Relaxed structures from a DFT study of these cases:
- the sublimation Cu3(C5HF6N2)3(s) → Cu3(C5HF6N2)3(g) (C5HF6N2 has SMILES FC(F)(F)c1cc(C(F)(F)F)[n-]n1); molecular crystal, 2 formula units per primitive cell
- the sublimation 1/3 Cu3(C5HF6N2)3(s) → CuC5F6HN2(g) (C5HF6N2 has SMILES FC(F)(F)c1cc(C(F)(F)F)[n-]n1); molecular crystal, 2 formula units per primitive cell
- gaseous Cu3(C5HF6N2)3 in the saturated vapor over solid Cu3(C5HF6N2)3 (C5HF6N2 has SMILES FC(F)(F)c1cc(C(F)(F)F)[n-]n1); molecular crystal, 2 formula units per primitive cell
- gaseous CuC5F6HN2 in the saturated vapor over solid Cu3(C5HF6N2)3 (C5HF6N2 has SMILES FC(F)(F)c1cc(C(F)(F)F)[n-]n1); molecular crystal, 2 formula units per primitive cell
- gaseous Cu3(C5HF6N2)3 (C5HF6N2 has SMILES FC(F)(F)c1cc(C(F)(F)F)[n-]n1); 2 formula units per primitive cell
- gaseous CuC5F6HN2, the monomer of Cu3(C5HF6N2)3 (C5HF6N2 has SMILES FC(F)(F)c1cc(C(F)(F)F)[n-]n1); 2 formula units per primitive cell

They can include metastable forms, forms that only their symmetry keeps from distorting, and reference structures, such as a clean host or a free molecule. Many lattices were held, and may come from another functional.

The crystal (Cu3(C5HF6N2)3), relaxed in rev-vdW-DF2 with the lattice free:
{"group": "P-1", "cell": {"a": 9.073, "b": 11.431, "c": 12.225, "alpha": 66.3, "beta": 74.71, "gamma": 78.79}, "sites": [["C", "2i", 0.0239, 0.3883, 0.3086], ["C", "2i", 0.0297, 0.8901, 0.8813], ["C", "2i", 0.0667, 0.4643, 0.1753], ["C", "2i", 0.0717, 0.6821, 0.4945], ["C", "2i", 0.0806, 0.5753, 0.6014], ["C", "2i", 0.1449, 0.8354, 0.798], ["C", "2i", 0.1551, 0.6987, 0.3674], ["C", "2i", 0.2326, 0.7167, 0.8273], ["C", "2i", 0.3209, 0.7177, 0.7149], ["C", "2i", 0.3372, 0.2149, 0.7179], ["C", "2i", 0.3804, 0.9928, 0.8905], ["C", "2i", 0.4114, 0.0823, 0.7715], ["C", "2i", 0.4408, 0.6175, 0.6889], ["C", "2i", 0.4851, 0.8869, 0.8866], ["C", "2i", 0.4953, 0.2393, 0.0121], ["Cu", "2i", 0.1025, 0.0622, 0.5782], ["Cu", "2i", 0.2567, 0.1764, 0.2925], ["Cu", "2i", 0.3774, 0.8988, 0.4608], ["F", "2i", 0.043, 0.0174, 0.8506], ["F", "2i", 0.0462, 0.8262, 0.9984], ["F", "2i", 0.0521, 0.45, 0.865], ["F", "2i", 0.0591, 0.704, 0.2956], ["F", "2i", 0.1076, 0.3871, 0.1084], ["F", "2i", 0.1192, 0.1154, 0.1217], ["F", "2i", 0.1894, 0.5324, 0.1461], ["F", "2i", 0.2127, 0.2406, 0.7974], ["F", "2i", 0.2242, 0.8109, 0.31], ["F", "2i", 0.2653, 0.5999, 0.3667], ["F", "2i", 0.2891, 0.2329, 0.6135], ["F", "2i", 0.371, 0.25, 0.9641], ["F", "2i", 0.3788, 0.7444, 0.0803], ["F", "2i", 0.4131, 0.3487, 0.3351], ["F", "2i", 0.4295, 0.5973, 0.5886], ["F", "2i", 0.4304, 0.5046, 0.7855], ["F", "2i", 0.4346, 0.3064, 0.6836], ["F", "2i", 0.4741, 0.3401, 0.0502], ["H", "2i", 0.1534, 0.4858, 0.6121], ["H", "2i", 0.2332, 0.6416, 0.9167], ["H", "2i", 0.2938, 0.0025, 0.9676], ["N", "2i", 0.0313, 0.2239, 0.4808], ["N", "2i", 0.0909, 0.2679, 0.3587], ["N", "2i", 0.1782, 0.9026, 0.6761], ["N", "2i", 0.288, 0.8297, 0.6245], ["N", "2i", 0.4263, 0.0878, 0.227], ["N", "2i", 0.4728, 0.9669, 0.2984]]}

A free molecule (15 C, 3 Cu, 18 F, 3 H and 6 N atoms), relaxed in rev-vdW-DF2:
45
pbc="F F F"
H 4.082 -0.585 4.019
H -0.407 -3.849 -4.261
H -3.676 4.426 0.233
F 4.014 -2.626 0.494
F 2.891 -3.692 2.046
F 4.831 -2.779 2.535
F 1.429 -5.273 -2.769
F 1.561 -4.493 -0.711
F 2.843 -3.661 -2.285
F 1.984 2.864 3.328
F 1.013 1.579 4.816
F 3.19 1.879 4.888
F -2.203 -2.047 -5.336
F -2.044 -0.081 -4.352
F -3.399 -1.605 -3.546
F -1.346 3.178 3.362
F -0.35 4.695 2.131
F -2.47 4.941 2.663
F -4.17 1.146 -2.132
F -2.997 2.69 -3.156
F -4.78 3.26 -2.002
Cu 1.126 -1.463 -0.031
Cu 0.132 1.248 1.382
Cu -1.256 0.23 -1.333
C 3.299 -0.484 3.276
C -0.33 -3.125 -3.459
C -2.969 3.606 0.181
C 3.014 -1.33 2.208
C 0.529 -3.144 -2.363
C 2.348 0.528 3.162
C -1.068 -1.956 -3.284
C -1.944 3.296 1.071
C -2.879 2.611 -0.789
N 1.96 -0.856 1.503
N 0.319 -2.057 -1.584
N 1.546 0.299 2.096
N -0.675 -1.32 -2.155
N -1.284 2.189 0.658
N -1.864 1.763 -0.498
C 3.687 -2.603 1.822
C 1.587 -4.141 -2.032
C 2.136 1.71 4.046
C -2.175 -1.422 -4.128
C -1.53 4.025 2.305
C -3.706 2.427 -2.016

A free molecule (15 C, 3 Cu, 18 F, 3 H and 6 N atoms), relaxed in rev-vdW-DF2:
45
pbc="F F F"
H -1.796 -3.378 -4.302
H -2.868 4.833 1.256
H 4.664 -1.453 3.048
F -2.948 0.51 -3.793
F -4.255 -0.879 -2.711
F -3.615 -1.357 -4.759
F -3.191 3.252 -2.276
F -4.573 4.022 -0.748
F -4.365 1.851 -1.065
F 0.197 -5.075 -3.43
F 1.842 -3.661 -3.071
F 0.793 -4.564 -1.37
F -0.884 5.197 3.133
F 0.889 3.998 2.604
F -0.639 3.164 3.937
F 2.7 -4.176 1.099
F 3.697 -3.108 -0.536
F 4.807 -3.581 1.308
F 3.508 2.234 2.937
F 4.074 0.807 4.511
F 1.961 1.365 4.224
Cu -1.487 0.482 -0.998
Cu 0.909 -1.57 -0.387
Cu 0.578 1.087 1.384
C -1.458 -2.743 -3.492
C -2.326 3.926 1.016
C 3.784 -1.182 2.477
C -2.002 -1.535 -3.063
C -2.596 3.005 0.007
C -0.377 -2.942 -2.637
C -1.196 3.408 1.645
C 3.194 -1.879 1.426
C 2.978 -0.056 2.623
N -1.293 -1.045 -2.019
N -1.686 2.003 0.032
N -0.282 -1.919 -1.755
N -0.817 2.253 1.05
N 2.106 -1.212 0.974
N 1.972 -0.079 1.717
C -3.202 -0.817 -3.581
C -3.68 3.033 -1.017
C 0.611 -4.059 -2.627
C -0.459 3.942 2.826
C 3.6 -3.183 0.826
C 3.13 1.084 3.573

A free molecule (5 C, 1 Cu, 6 F, 1 H and 2 N atoms), relaxed in rev-vdW-DF2:
15
pbc="F F F"
H 0.214 1.417 1.263
F 2.822 1.044 -1.788
F 1.071 2.137 -2.518
F 1.902 2.602 -0.535
F -1.093 -2.332 2.052
F -2.781 -1.179 1.268
F -1.439 -0.272 2.76
Cu -1.096 -2.837 -1.087
N 0.397 -0.548 -1.418
C 0.13 0.641 0.512
C 0.729 0.575 -0.758
C -0.599 -0.537 0.58
N -0.419 -1.223 -0.59
C 1.627 1.577 -1.4
C -1.466 -1.065 1.659

A free molecule (5 C, 1 Cu, 6 F, 1 H and 2 N atoms), relaxed in rev-vdW-DF2:
15
pbc="F F F"
H -1.356 -1.321 0.236
F -2.725 0.524 1.719
F -1.225 1.779 2.728
F -2.233 2.518 0.93
F 2.255 -2.255 -0.629
F 1.738 -1.275 -2.518
F 0.319 -2.681 -1.578
Cu 2.763 1.218 -1.156
N 0.449 1.474 0.31
C -0.621 -0.532 0.128
C -0.643 0.77 0.654
C 0.576 -0.572 -0.572
N 1.193 0.642 -0.44
C -1.695 1.399 1.502
C 1.206 -1.689 -1.314
